Relaxed point defects in Cs4InGa3Se8 (Cc)

Each is one defect in a periodic cell, named by the atoms that it adds and removes. Nearby atoms may have rearranged, and its site needn't be the most stable one. Unless it was free, the lattice is the bulk crystal's, which may come from another functional.

One Se vacancy (Cs16Ga12In4Se31, charge +2), relaxed in r2SCAN:
63
Lattice="11.282 0 -0.0163 0 11.2821 0 -2.8354 0 16.7891" pbc="T T T"
Se 10.549 7.7 1.277
Se 2.04 10.782 1.34
Se 4.631 2.331 1.351
Se 7.824 5.027 1.369
Cs 10.479 2.211 1.56
Cs 1.985 5.104 1.576
Cs 5.053 7.643 1.575
Cs 7.942 10.44 1.602
Ga 3.867 0.432 2.44
Ga 9.243 6.377 2.839
In 6.364 3.55 2.919
In 0.705 9.123 2.921
Se -0.649 4.865 4.136
Se 7.758 7.772 4.124
Se 4.927 10.489 4.087
Se 7.88 2.004 4.244
Se 10.523 10.762 4.241
Se 4.805 5.11 4.301
Se 2.316 7.645 4.269
Ga 6.343 0.663 5.445
Ga 0.674 6.37 5.462
Ga 9.189 9.164 5.469
Ga 3.778 3.805 5.905
Cs 7.92 5.066 6.617
Cs 1.995 10.436 6.672
Cs -0.801 2.02 6.832
Cs 5.052 7.848 6.776
Se 4.709 1.889 6.879
Se -0.69 7.764 6.949
Se 7.657 10.493 6.901
Se 1.906 4.758 6.955
Se 9.083 3.579 9.669
Se 6.393 6.23 9.734
Se 3.464 9.218 9.675
Se 0.789 0.622 9.752
Cs 9.147 9.155 10.14
Cs 6.326 0.709 10.177
Cs 3.502 3.509 10.204
Cs 0.692 6.363 10.195
Ga 7.773 4.887 11.237
Ga 2.151 10.527 11.242
In -0.726 2.126 11.267
In 4.916 7.753 11.264
Se 6.293 3.526 12.549
Se 9.142 6.377 12.535
Se 0.657 9.174 12.548
Se 3.511 0.734 12.55
Se 9.064 0.582 12.659
Se 0.815 3.616 12.682
Se 3.431 6.227 12.698
Se 6.456 9.242 12.682
Ga 7.736 2.151 13.896
Ga -0.757 4.947 13.909
Ga 2.094 7.807 13.909
Ga 4.889 10.583 13.905
Cs 0.687 0.72 14.928
Cs 3.576 3.469 15.045
Cs 6.338 6.341 14.958
Cs -2.069 9.119 15.026
Se 6.261 0.782 15.334
Se 0.613 6.434 15.338
Se -2.136 3.534 15.374
Se 3.476 9.212 15.381

One Se vacancy (Cs16Ga12In4Se31, charge -2), relaxed in r2SCAN:
63
Lattice="11.282 0 -0.0163 0 11.2821 0 -2.8354 0 16.7891" pbc="T T T"
Se 4.79 2.083 1.189
Se 7.731 5.246 1.223
Se 10.486 7.827 1.232
Se 2.078 10.739 1.353
Cs 10.549 2.178 1.7
Cs 2.322 4.814 1.791
Cs 4.975 7.708 1.848
Cs 7.693 10.646 1.773
Ga 9.15 6.43 2.71
Ga 3.596 0.775 2.801
In 0.633 9.227 2.887
In 6.822 3.059 2.958
Se 10.531 4.905 4.024
Se 2.058 2.122 4.145
Se 7.748 7.775 4.149
Se 5.013 10.668 4.124
Se 2.176 7.663 4.24
Se 5.002 4.815 4.277
Se 10.387 10.717 4.346
Ga 6.622 1.06 5.525
Ga 0.63 6.29 5.476
Ga 3.54 3.451 5.567
Ga 9.122 9.094 5.637
Cs 7.738 4.859 6.497
Cs 4.987 7.786 6.519
Cs 2.227 10.643 6.499
Cs -0.73 2.125 6.618
Se 1.967 4.856 6.921
Se -0.716 7.635 6.996
Se 7.688 10.272 7.134
Se 4.671 2.073 7.179
Se 0.757 0.602 9.729
Se 9.106 3.578 9.656
Se 6.418 6.255 9.718
Se 3.434 9.188 9.652
Cs 6.311 0.683 10.012
Cs 3.474 3.559 10.097
Cs 0.7 6.339 10.094
Cs 9.188 9.124 10.092
Ga 7.776 4.886 11.21
In 4.921 7.76 11.239
Ga 2.141 10.525 11.211
In -0.723 2.112 11.26
Se 3.505 0.734 12.522
Se 6.293 3.525 12.526
Se 9.153 6.368 12.524
Se 0.664 9.162 12.54
Se 9.048 0.59 12.659
Se 0.816 3.601 12.694
Se 3.434 6.228 12.685
Se 6.452 9.265 12.661
Ga 7.724 2.163 13.904
Ga -0.75 4.95 13.92
Ga 2.095 7.798 13.918
Ga 4.877 10.592 13.904
Cs 0.687 0.679 14.996
Cs 6.357 6.375 14.98
Cs -2.073 9.154 15.116
Cs 3.536 3.543 15.205
Se 6.24 0.8 15.331
Se 0.607 6.441 15.349
Se -2.153 3.556 15.375
Se 3.492 9.194 15.371

One Se vacancy (Cs16Ga12In4Se31, charge +1, atomic moments summing to 0.5 μB), relaxed in r2SCAN:
63
Lattice="11.282 0 -0.0163 0 11.2821 0 -2.8354 0 16.7891" pbc="T T T"
Se 4.586 2.422 1.31
Se 10.53 7.673 1.289
Se 1.978 10.777 1.287
Se 7.818 5.025 1.388
Cs 10.529 2.157 1.599
Cs 2.006 5.078 1.617
Cs 5.023 7.688 1.63
Cs 7.903 10.447 1.648
Ga 4.248 0.105 1.987
Ga 9.24 6.352 2.848
In 6.301 3.521 2.879
In 0.715 9.157 2.864
Se 7.849 2.017 4.244
Se -0.647 4.863 4.174
Se 7.786 7.764 4.155
Se 4.829 10.549 4.201
Se 4.825 5.126 4.335
Se 2.281 7.661 4.279
Se 10.519 10.741 4.256
Ga 6.315 0.652 5.446
Ga 0.68 6.369 5.495
Ga 9.191 9.173 5.513
Ga 3.821 3.842 5.966
Cs 7.886 5.034 6.599
Cs 2.033 10.505 6.609
Cs 5.087 7.925 6.721
Cs -0.822 2.031 6.802
Se 7.701 10.542 6.947
Se 4.785 1.967 6.975
Se 1.909 4.758 6.994
Se -0.686 7.76 6.981
Se 9.075 3.578 9.668
Se 6.388 6.231 9.731
Se 3.446 9.216 9.664
Se 0.773 0.621 9.756
Cs 9.15 9.157 10.136
Cs 6.325 0.707 10.177
Cs 3.492 3.505 10.205
Cs 0.688 6.364 10.191
Ga 7.765 4.886 11.237
Ga 2.142 10.526 11.238
In -0.737 2.125 11.269
In 4.904 7.757 11.252
Se 3.503 0.733 12.545
Se 9.135 6.377 12.531
Se 0.65 9.172 12.544
Se 6.284 3.526 12.551
Se 9.061 0.577 12.664
Se 0.809 3.61 12.684
Se 3.422 6.226 12.684
Se 6.45 9.241 12.67
Ga 7.732 2.15 13.897
Ga -0.765 4.944 13.907
Ga 2.09 7.805 13.907
Ga 4.883 10.579 13.9
Cs 0.687 0.71 14.969
Cs 6.32 6.341 14.964
Cs 3.559 3.487 15.079
Cs -2.088 9.114 15.053
Se 6.251 0.782 15.323
Se 0.608 6.431 15.325
Se -2.154 3.544 15.371
Se 3.489 9.193 15.366

One Se vacancy (Cs16Ga12In4Se31, charge -1, atomic moments summing to 0.6 μB), relaxed in r2SCAN:
63
Lattice="11.282 0 -0.0163 0 11.2821 0 -2.8354 0 16.7891" pbc="T T T"
Se 4.9 2.053 1.303
Se 10.467 7.756 1.253
Se 2.11 10.705 1.334
Se 7.8 5.009 1.373
Cs 10.556 2.178 1.688
Cs 7.703 10.618 1.741
Cs 2.274 4.828 1.774
Cs 4.99 7.679 1.78
Ga 3.569 0.739 2.807
Ga 9.164 6.378 2.779
In 0.643 9.193 2.859
In 6.671 3.081 3.158
Se 2.077 2.125 4.146
Se 10.556 4.896 4.106
Se 7.74 7.779 4.148
Se 4.939 10.562 4.129
Se 2.187 7.661 4.249
Se 4.965 4.913 4.271
Se 10.423 10.752 4.262
Ga 6.414 0.967 5.339
Ga 3.531 3.5 5.54
Ga 0.633 6.328 5.515
Ga 9.127 9.174 5.548
Cs 7.755 4.926 6.536
Cs 2.187 10.633 6.518
Cs -0.709 2.125 6.639
Cs 4.982 7.805 6.576
Se 1.998 4.875 6.944
Se 7.706 10.553 6.945
Se 4.815 2.092 7.048
Se -0.74 7.737 6.978
Se 0.771 0.609 9.741
Se 9.102 3.577 9.655
Se 6.419 6.263 9.732
Se 3.448 9.202 9.654
Cs 6.316 0.698 10.048
Cs 9.153 9.172 10.039
Cs 3.503 3.538 10.074
Cs 0.686 6.351 10.105
Ga 7.782 4.886 11.219
Ga 2.148 10.522 11.223
In -0.723 2.118 11.262
In 4.912 7.762 11.252
Se 3.507 0.736 12.532
Se 6.294 3.525 12.53
Se 9.147 6.378 12.529
Se 0.655 9.168 12.542
Se 9.061 0.581 12.661
Se 0.826 3.603 12.684
Se 3.428 6.218 12.68
Se 6.46 9.248 12.67
Ga 7.735 2.159 13.899
Ga -0.753 4.941 13.906
Ga 2.096 7.797 13.909
Ga 4.882 10.582 13.9
Cs 0.709 0.695 15.02
Cs 6.326 6.322 15.025
Cs -2.084 9.131 15.113
Cs 3.542 3.516 15.189
Se 6.249 0.791 15.323
Se 0.61 6.431 15.333
Se -2.143 3.548 15.378
Se 3.494 9.184 15.374

One Cs vacancy (Cs15Ga12In4Se32, charge -1), relaxed in r2SCAN:
63
Lattice="11.282 0 -0.0163 0 11.2821 0 -2.8354 0 16.7891" pbc="T T T"
Se 4.894 2.064 1.295
Se 10.509 7.726 1.285
Se 7.719 5.138 1.361
Se 2.311 10.553 1.372
Cs 1.885 4.713 1.712
Cs 4.931 7.759 1.719
Cs 7.964 10.795 1.71
Ga 9.173 6.416 2.842
Ga 3.593 0.721 2.854
In 6.342 3.534 2.891
In 0.709 9.168 2.894
Se 10.519 4.904 4.148
Se 2.081 2.066 4.157
Se 7.734 7.836 4.155
Se 5.008 10.552 4.161
Se 7.892 2.05 4.312
Se 4.777 5.044 4.279
Se 2.219 7.606 4.287
Se 10.511 10.722 4.299
Ga 6.331 0.722 5.545
Ga 3.488 3.451 5.525
Ga 0.624 6.313 5.527
Ga 9.183 9.168 5.537
Cs 7.737 4.961 6.544
Cs -0.647 2.165 6.626
Cs 4.979 7.795 6.646
Cs 2.137 10.553 6.554
Se 4.899 2.089 7.015
Se 2.008 4.831 6.963
Se -0.735 7.731 7.017
Se 7.7 10.524 6.988
Se 9.103 3.574 9.63
Se 0.779 0.601 9.712
Se 6.402 6.258 9.705
Se 3.448 9.196 9.651
Cs 6.33 0.698 10.11
Cs 3.513 3.52 10.085
Cs 0.698 6.345 10.118
Cs 9.165 9.163 10.082
In -0.708 2.122 11.23
Ga 7.787 4.895 11.185
In 4.912 7.75 11.244
Ga 2.14 10.521 11.211
Se 3.503 0.727 12.519
Se 6.304 3.531 12.496
Se 9.149 6.383 12.499
Se 0.657 9.173 12.544
Se 9.077 0.576 12.616
Se 0.832 3.611 12.655
Se 3.431 6.22 12.685
Se 6.462 9.235 12.654
Ga 7.738 2.147 13.859
Ga -0.759 4.94 13.887
Ga 2.093 7.8 13.919
Ga 4.897 10.587 13.89
Cs 0.672 0.723 15.01
Cs 6.364 6.315 15.002
Cs 3.595 3.483 15.122
Cs -2.097 9.178 15.135
Se 6.264 0.791 15.281
Se -2.148 3.536 15.317
Se 0.6 6.427 15.329
Se 3.505 9.192 15.365

One Ga vacancy (Cs16Ga11In4Se32, charge -3), relaxed in r2SCAN:
63
Lattice="11.282 0 -0.0163 0 11.2821 0 -2.8354 0 16.7891" pbc="T T T"
Se 4.917 2.045 1.28
Se 10.492 7.754 1.262
Cs 2.131 4.945 1.418
Se 7.833 5.03 1.354
Se 2.198 10.664 1.358
Cs 10.519 2.06 1.668
Cs 5.01 7.832 1.689
Cs 7.775 10.604 1.663
Ga 3.564 0.759 2.827
Ga 9.213 6.399 2.816
In 6.341 3.528 2.871
In 0.702 9.163 2.872
Se 2.08 2.144 4.123
Se -0.683 4.909 4.123
Se 7.727 7.763 4.146
Se 4.935 10.554 4.153
Se 7.877 2.022 4.304
Se 4.815 5.066 4.26
Se 2.24 7.638 4.262
Se 10.476 10.691 4.293
Ga 6.299 0.694 5.532
Ga 3.493 3.505 5.516
Ga 0.675 6.321 5.519
Ga 9.156 9.113 5.531
Cs 7.761 4.944 6.59
Cs 2.115 10.566 6.591
Cs 4.956 7.78 6.707
Cs -0.651 2.143 6.752
Se 4.891 2.096 6.971
Se 2.024 4.852 6.967
Se -0.718 7.717 6.989
Se 7.667 10.484 6.955
Se 8.999 3.479 9.59
Se 6.222 6.136 9.612
Se 3.485 9.231 9.632
Se 0.668 0.481 9.668
Cs 6.358 0.721 10.196
Cs 3.52 3.524 10.18
Cs 9.187 9.185 10.173
Cs 0.617 6.261 10.385
Ga 7.772 4.935 11.184
In 4.952 7.752 11.227
Ga 2.135 10.541 11.193
In -0.694 2.17 11.28
Se 9.058 6.442 12.347
Se 3.507 0.735 12.494
Se 6.31 3.491 12.505
Se 0.919 3.564 12.522
Se 0.756 9.183 12.6
Se 9.036 0.592 12.651
Se 3.483 6.305 12.732
Se 6.482 9.241 12.661
Ga 4.902 10.602 13.863
Ga 7.752 2.177 13.998
Ga 2.164 7.832 14.097
Cs 0.523 0.932 14.908
Cs 6.579 6.148 14.885
Cs -1.894 8.899 14.924
Cs 3.42 3.604 14.964
Se 6.172 0.794 15.307
Se 3.587 9.305 15.415
Se -2.296 3.374 15.584
Se 0.854 6.576 15.561

One Ga vacancy (Cs16Ga11In4Se32, charge -2, atomic moments summing to 0.6 μB), relaxed in r2SCAN:
63
Lattice="11.282 0 -0.0163 0 11.2821 0 -2.8354 0 16.7891" pbc="T T T"
Se 10.504 7.748 1.249
Se 4.924 2.041 1.269
Se 7.838 5.028 1.344
Se 2.214 10.662 1.349
Cs 2.122 4.934 1.469
Cs 10.504 2.076 1.696
Cs 4.999 7.811 1.695
Cs 7.761 10.603 1.676
Ga 3.576 0.76 2.825
Ga 9.218 6.401 2.806
In 6.343 3.527 2.866
In 0.708 9.164 2.864
Se 2.083 2.145 4.115
Se -0.679 4.918 4.124
Se 7.737 7.773 4.135
Se 4.941 10.559 4.163
Se 7.868 2.022 4.311
Se 4.817 5.066 4.258
Se 2.249 7.654 4.272
Se 10.484 10.7 4.277
Ga 3.507 3.494 5.511
Ga 0.676 6.337 5.514
Ga 9.151 9.139 5.52
Ga 6.296 0.701 5.555
Cs 7.755 4.961 6.549
Cs 2.12 10.589 6.586
Cs -0.629 2.139 6.694
Cs 4.992 7.785 6.7
Se 4.883 2.106 6.999
Se 2.037 4.856 6.955
Se -0.724 7.737 6.983
Se 7.676 10.488 6.973
Se 8.846 3.301 9.476
Se 0.711 0.541 9.739
Se 6.413 6.258 9.702
Se 3.521 9.28 9.67
Cs 0.904 6.543 10.096
Cs 6.299 0.673 10.182
Cs 3.393 3.49 10.241
Cs 9.146 9.04 10.255
Ga 7.826 4.791 11.127
In -0.828 2.136 11.205
In 4.979 7.783 11.265
Ga 2.141 10.547 11.252
Se -1.811 5.991 12.331
Se 0.436 3.937 12.448
Se 6.292 3.498 12.49
Se 3.473 0.757 12.562
Se 0.748 9.168 12.616
Se 9.012 0.567 12.675
Se 3.497 6.277 12.687
Se 6.492 9.259 12.724
Ga 4.888 10.62 13.941
Ga 7.718 2.176 14.002
Ga 2.18 7.799 14.075
Cs 0.436 1.05 14.93
Cs 6.614 6.133 14.881
Cs 3.343 3.657 15
Cs -1.814 8.817 14.987
Se 6.121 0.851 15.337
Se 3.591 9.251 15.418
Se 0.896 6.496 15.522
Se -2.335 3.391 15.579

One In vacancy (Cs16Ga12In3Se32, charge -3), relaxed in r2SCAN:
63
Lattice="11.282 0 -0.0163 0 11.2821 0 -2.8354 0 16.7891" pbc="T T T"
Se 4.883 2.07 1.258
Se 7.828 5.033 1.337
Se 10.52 7.733 1.26
Se 2.198 10.672 1.337
Cs 10.571 2.123 1.611
Cs 2.115 4.949 1.632
Cs 4.932 7.787 1.639
Cs 7.742 10.595 1.651
Ga 3.563 0.764 2.818
Ga 9.209 6.404 2.812
In 6.341 3.517 2.862
In 0.702 9.182 2.875
Se 2.07 2.127 4.128
Se 10.578 4.909 4.117
Se 7.722 7.782 4.116
Se 4.942 10.556 4.124
Se 4.821 5.067 4.244
Se 7.898 2.024 4.27
Se 2.246 7.654 4.259
Se 10.475 10.727 4.26
Ga 6.313 0.701 5.506
Ga 3.5 3.495 5.505
Ga 0.666 6.337 5.512
Ga 9.149 9.15 5.502
Cs 7.747 4.953 6.632
Cs 2.139 10.561 6.641
Cs 4.994 7.742 6.752
Cs -0.67 2.097 6.933
Se 4.91 2.105 6.949
Se 2.037 4.863 6.939
Se 7.658 10.489 6.939
Se -0.73 7.746 6.956
Se 9.084 3.593 9.575
Se 3.53 9.145 9.628
Se 0.834 0.566 9.664
Se 6.418 6.265 9.752
Cs 6.577 0.895 10.227
Cs 0.5 6.103 10.237
Cs 9.338 9.394 10.246
Cs 3.288 3.342 10.255
Ga 7.866 4.811 11.143
Ga 2.147 10.536 11.074
In 4.943 7.746 11.271
Se 3.543 0.658 12.518
Se 0.745 9.141 12.52
Se 6.323 3.558 12.574
Se 9.126 6.355 12.572
Se 9.108 0.613 12.741
Se 3.441 6.211 12.686
Se 6.477 9.247 12.69
Se 0.79 3.574 12.757
Ga 7.793 2.104 13.887
Ga -0.7 4.889 13.904
Ga 2.104 7.767 13.933
Ga 4.914 10.58 13.933
Cs 0.612 0.796 14.777
Cs 6.381 6.305 14.92
Cs 3.527 3.495 14.987
Cs -2.074 9.172 14.996
Se 6.151 0.842 15.398
Se 0.57 6.536 15.41
Se 3.537 9.142 15.398
Se -2.202 3.601 15.455

One In vacancy (Cs16Ga12In3Se32, charge -2, atomic moments summing to 0.6 μB), relaxed in r2SCAN:
63
Lattice="11.282 0 -0.0163 0 11.2821 0 -2.8354 0 16.7891" pbc="T T T"
Se 10.528 7.74 1.246
Se 4.896 2.08 1.27
Se 7.817 5.03 1.326
Se 2.203 10.663 1.349
Cs 10.559 2.117 1.677
Cs 2.125 4.959 1.69
Cs 4.944 7.754 1.652
Cs 7.766 10.585 1.66
Ga 3.573 0.764 2.828
Ga 9.212 6.402 2.795
In 6.351 3.526 2.881
In 0.699 9.172 2.885
Se 2.075 2.125 4.132
Se 10.58 4.916 4.112
Se 7.733 7.784 4.107
Se 4.952 10.549 4.12
Se 7.899 2.017 4.277
Se 4.82 5.064 4.263
Se 2.246 7.655 4.273
Se 10.475 10.719 4.269
Ga 6.311 0.697 5.512
Ga 3.506 3.484 5.519
Ga 0.666 6.334 5.52
Ga 9.15 9.143 5.512
Cs 7.76 4.951 6.604
Cs 2.133 10.574 6.633
Cs 4.997 7.758 6.733
Cs -0.676 2.106 6.896
Se 2.033 4.853 6.947
Se 7.66 10.489 6.948
Se 4.911 2.092 6.969
Se -0.73 7.74 6.971
Se 9.08 3.591 9.579
Se 3.519 9.165 9.627
Se 0.817 0.587 9.696
Se 6.426 6.253 9.727
Cs 6.622 0.937 10.205
Cs 3.236 3.301 10.195
Cs 0.452 6.05 10.217
Cs 9.382 9.451 10.18
Ga 7.855 4.818 11.134
Ga 2.144 10.542 11.078
In 4.949 7.738 11.206
Se 3.552 0.67 12.511
Se 0.734 9.131 12.508
Se 6.295 3.57 12.562
Se 3.417 6.176 12.616
Se 9.11 6.377 12.562
Se 6.511 9.268 12.62
Se -1.863 1.008 12.818
Se 0.396 3.258 12.82
Ga 2.115 7.747 13.878
Ga 4.943 10.574 13.879
Ga 7.784 2.247 13.955
Ga -0.844 4.892 13.97
Cs 3.444 3.497 14.944
Cs 6.311 6.369 14.924
Cs 0.885 0.515 14.996
Cs -2.08 9.252 14.958
Se 6.264 0.779 15.335
Se 0.63 6.426 15.337
Se 3.581 9.106 15.348
Se -2.359 3.755 15.562

One interstitial Se atom (Cs16Ga12In4Se33, charge -2), loosely relaxed in r2SCAN:
65
Lattice="11.282 0 -0.0163 0 11.2821 0 -2.8354 0 16.7891" pbc="T T T"
Se 11.204 10.986 0.421
Se 5.129 2.041 1.344
Se 10.702 7.377 1.27
Se 7.921 5.02 1.453
Se 3.218 10.122 1.516
Cs 7.947 10.545 1.667
Cs 10.472 2.532 1.849
Cs 2.201 4.982 1.815
Cs 5.332 7.511 1.83
In 0.724 9.488 2.371
Ga 3.923 0.62 2.904
Ga 9.396 6.332 2.936
In 6.465 3.507 2.979
Se 2.301 2.011 4.101
Se 2.226 7.802 4.165
Se 7.95 7.771 4.246
Se -0.643 10.725 4.314
Se 8.023 2.09 4.449
Se -0.578 4.897 4.389
Se 4.915 5.03 4.351
Se 5.269 10.546 4.367
Ga 0.862 6.453 5.532
Ga 3.617 3.419 5.563
Ga 9.396 9.183 5.585
Ga 6.528 0.717 5.724
Cs 2.207 10.532 6.487
Cs 7.869 5.011 6.614
Cs 4.986 7.765 6.614
Cs -0.486 2.117 6.686
Se 2.182 4.856 6.971
Se 5.034 2.132 7.102
Se -0.535 7.776 7.098
Se 7.937 10.527 7.109
Se 9.099 3.492 9.623
Se 3.458 9.177 9.631
Se 0.694 0.513 9.707
Se 6.459 6.306 9.679
Cs 3.501 3.464 10.112
Cs 0.741 6.278 10.115
Cs 9.199 9.135 10.141
Cs 6.326 0.656 10.153
Ga 7.79 4.867 11.136
In 4.95 7.769 11.233
Ga 2.112 10.477 11.187
In -0.776 2.013 11.267
Se -2.086 6.32 12.449
Se 3.397 0.699 12.5
Se 6.288 3.565 12.454
Se 0.677 9.096 12.529
Se 3.455 6.192 12.607
Se 8.988 0.548 12.717
Se 0.78 3.507 12.658
Se 6.451 9.266 12.684
Ga 7.644 2.169 13.896
Ga -0.76 4.891 13.875
Ga 2.134 7.749 13.892
Ga 4.822 10.608 13.87
Cs 6.305 6.339 14.989
Cs -1.878 8.763 14.996
Cs 3.405 3.547 15.093
Se 5.91 1.062 15.184
Se -2.234 3.615 15.348
Se 0.707 6.294 15.309
Se 3.514 9.135 15.34
Cs 0.242 0.779 15.365

One interstitial Se atom (Cs16Ga12In4Se33, charge -1, atomic moments summing to 0.6 μB), loosely relaxed in r2SCAN:
65
Lattice="11.282 0 -0.0163 0 11.2821 0 -2.8354 0 16.7891" pbc="T T T"
Se 0.32 11.083 0.535
Se 5.071 2.07 1.332
Se 10.601 7.497 1.273
Se 7.837 5.085 1.438
Se 3.008 10.252 1.495
Cs 7.992 10.558 1.704
Cs 10.381 2.59 1.793
Cs 2.197 4.948 1.777
Cs 5.211 7.604 1.79
In 0.675 9.351 2.589
Ga 3.849 0.706 2.911
Ga 9.311 6.37 2.923
In 6.421 3.532 2.965
Se 2.231 2.059 4.103
Se 2.222 7.764 4.181
Se 7.868 7.791 4.238
Se -0.623 4.926 4.326
Se 4.884 5.065 4.336
Se 5.206 10.559 4.282
Se -0.704 10.736 4.328
Se 7.993 2.084 4.4
Ga 3.584 3.455 5.545
Ga 0.81 6.43 5.538
Ga 9.321 9.172 5.589
Ga 6.483 0.718 5.665
Cs 2.212 10.569 6.51
Cs 7.833 4.988 6.613
Cs 5.012 7.796 6.649
Cs -0.512 2.155 6.7
Se 4.992 2.114 7.049
Se 2.144 4.872 6.965
Se -0.577 7.775 7.071
Se 7.864 10.531 7.076
Se 9.088 3.467 9.627
Se 3.484 9.188 9.645
Se 0.761 0.538 9.716
Se 6.442 6.234 9.709
Cs 6.335 0.65 10.144
Cs 3.534 3.468 10.098
Cs 0.74 6.284 10.122
Cs 9.199 9.117 10.123
Ga 7.792 4.816 11.17
In 4.95 7.74 11.235
Ga 2.154 10.493 11.207
In -0.735 2.03 11.256
Se 3.463 0.701 12.539
Se 6.313 3.495 12.512
Se -2.091 6.285 12.469
Se 0.709 9.109 12.538
Se 3.469 6.178 12.643
Se 9.061 0.521 12.699
Se 0.823 3.518 12.658
Se 6.46 9.232 12.682
Ga 7.725 2.113 13.91
Ga -0.73 4.875 13.888
Ga 2.15 7.742 13.909
Ga 4.868 10.579 13.9
Cs -1.926 8.787 14.941
Cs 6.33 6.302 14.969
Cs 3.52 3.478 15.087
Cs 0.525 0.693 15.153
Se 6.106 0.891 15.288
Se 0.716 6.3 15.322
Se -2.157 3.55 15.358
Se 3.527 9.136 15.368

One interstitial Cs atom (Cs17Ga12In4Se32, charge +1), loosely relaxed in r2SCAN:
65
Lattice="11.282 0 -0.0163 0 11.2821 0 -2.8354 0 16.7891" pbc="T T T"
Se 4.677 2.252 1.398
Se 7.806 5.039 1.372
Se -0.216 7.162 1.407
Se 2.167 10.689 1.39
Cs 10.518 2.246 1.73
Cs 4.807 7.788 1.772
Cs 2.223 4.806 1.883
Cs 7.101 11.171 1.938
Ga 3.414 0.829 2.947
Ga 9.295 6.294 2.858
In 0.766 9.087 2.924
In 6.249 3.663 2.976
Se 7.769 7.849 3.892
Se 10.36 10.694 4.001
Se 1.966 2.161 4.301
Se 10.523 4.848 4.317
Se 4.763 10.631 4.306
Se 7.776 2.144 4.394
Se 4.773 5.147 4.444
Se 2.254 7.675 4.456
Ga 9.099 9.189 5.393
Ga 6.221 0.768 5.625
Ga 3.436 3.535 5.644
Ga 0.621 6.348 5.613
Cs 7.732 5.074 6.64
Cs -0.777 2.068 6.735
Cs 1.972 10.565 6.656
Cs 5.026 7.899 6.755
Se -0.824 7.838 6.944
Se 7.676 10.529 6.914
Se 4.848 2.148 7.089
Se 1.952 4.878 7.073
Se 0.691 0.611 9.746
Se 9.07 3.608 9.66
Se 3.537 9.301 9.746
Se 6.444 6.412 9.808
Cs 6.293 0.702 10.149
Cs 3.526 3.65 10.123
Cs 0.664 6.388 10.121
Cs 9.101 9.198 10.113
Ga 7.785 4.94 11.207
Ga 2.114 10.588 11.217
In -0.786 2.124 11.27
In 4.954 7.861 11.387
Se 3.399 0.881 12.502
Se 6.3 3.547 12.483
Se 0.65 9.161 12.48
Se 0.795 3.635 12.628
Se -2.119 6.394 12.573
Se 9.011 0.576 12.699
Se 3.479 6.298 12.783
Se 6.378 9.32 12.991
Ga 7.708 2.194 13.893
Ga -0.738 4.945 13.914
Ga 2.043 7.827 13.927
Ga 4.706 10.787 13.921
Cs 0.585 0.852 15.002
Cs 6.519 5.976 14.973
Cs -1.707 8.994 15.027
Cs 3.371 3.632 15.152
Se 6.031 1.087 15.343
Se -2.112 3.519 15.378
Se 0.654 6.377 15.379
Se 3.18 9.452 15.39
Cs 6.299 9.245 16.71

One interstitial Ga atom (Cs16Ga13In4Se32, charge +3), loosely relaxed in r2SCAN:
65
Lattice="11.282 0 -0.0163 0 11.2821 0 -2.8354 0 16.7891" pbc="T T T"
Ga 4.875 10.812 0.926
Se 4.796 2 1.205
Se 10.779 7.495 1.242
Se 2.372 10.611 1.241
Se 8.008 4.868 1.3
Cs 10.63 2.204 1.601
Cs 8.468 10.237 1.551
Cs 2.089 4.885 1.697
Cs 5.21 7.2 1.654
In 6.557 3.375 2.848
Ga 9.36 6.262 2.812
Ga 3.396 0.826 2.935
In 0.894 8.913 2.913
Se 5.091 10.459 3.555
Se 7.865 7.687 4.031
Se 8.08 1.772 4.08
Se 1.956 2.098 4.193
Se -0.597 4.793 4.189
Se 4.926 4.814 4.19
Se -0.544 10.596 4.213
Se 2.476 7.495 4.289
Ga 6.489 0.493 5.28
Ga 9.328 9.024 5.398
Ga 3.582 3.337 5.512
Ga 0.823 6.214 5.522
Cs 7.827 4.96 6.532
Se 4.94 1.698 6.719
Cs 5.034 7.706 6.737
Cs 2.073 10.434 6.685
Cs -0.713 2.055 6.786
Se 7.734 10.321 6.763
Se -0.595 7.659 6.916
Se 2.19 4.742 6.959
Se 8.977 3.692 9.623
Se 0.725 0.683 9.78
Se 6.265 6.42 9.844
Se 3.409 9.292 9.814
Cs 6.214 0.717 10.11
Cs 3.496 3.608 10.126
Cs 0.706 6.463 10.139
Cs 9.064 9.191 10.055
In -0.832 2.244 11.207
Ga 7.698 5 11.208
Ga 2.067 10.634 11.295
In 4.822 7.88 11.451
Se 6.211 3.621 12.5
Se 9.082 6.493 12.491
Se 8.92 0.669 12.56
Se 3.359 0.884 12.642
Se 0.739 3.773 12.585
Se 0.525 9.338 12.634
Se 3.378 6.47 13.071
Se 6.229 9.327 13.065
Ga 7.665 2.264 13.837
Ga -0.854 5.036 13.854
Ga 1.729 7.857 14.011
Ga 4.818 10.944 14.04
Cs 0.38 1.024 14.777
Cs 6.489 6.215 15.015
Cs 3.468 3.585 15.058
Cs -2.154 9.238 15.051
Se -2.175 3.591 15.316
Se 6.199 1.055 15.42
Se 0.372 6.499 15.436
Se 3.073 9.679 15.854
